Relaxed structures: Y3Si2I

In Y3Si2I, one Si atom in 8 was replaced by P or Sb. All runs used one cell of 24 atoms, in which the atoms and the lattice relaxed.

P substituting for Si in Y3Si2I (P-3m1), 1 in 8, relaxed in PBEsol (VASP):
{"group": "P3m1", "cell": {"a": 8.273, "c": 10.546}, "sites": [["I", "1b", "1/3", "2/3", 0.9996], ["I", "3d", 0.3318, 0.1659, 0.9988], ["P", "1a", 0, 0, 0.6607], ["Si", "1c", "2/3", "1/3", 0.3448], ["Si", "3d", 0.1666, 0.3331, 0.3432], ["Si", "3d", 0.5002, 0.0005, 0.6569], ["Y", "1a", 0, 0, 0.2102], ["Y", "1b", "1/3", "2/3", 0.4996], ["Y", "1c", "2/3", "1/3", 0.7911], ["Y", "3d", 0.1667, 0.3334, 0.7868], ["Y", "3d", 0.329, 0.1645, 0.5008], ["Y", "3d", 0.5008, 0.0015, 0.2115]]}

Sb substituting for Si in Y3Si2I (P-3m1), 1 in 8, relaxed in PBEsol (VASP):
{"group": "P3m1", "cell": {"a": 8.368, "c": 10.574}, "sites": [["I", "1b", "1/3", "2/3", 0.0063], ["I", "3d", 0.3331, 0.1665, 0.9995], ["Sb", "1a", 0, 0, 0.6602], ["Si", "1c", "2/3", "1/3", 0.3384], ["Si", "3d", 0.1667, 0.3334, 0.3421], ["Si", "3d", 0.5002, 0.0004, 0.6569], ["Y", "1a", 0, 0, 0.2115], ["Y", "1b", "1/3", "2/3", 0.4987], ["Y", "1c", "2/3", "1/3", 0.7889], ["Y", "3d", 0.0006, 0.5003, 0.2114], ["Y", "3d", 0.1764, 0.3527, 0.7936], ["Y", "3d", 0.3415, 0.1708, 0.4952]]}
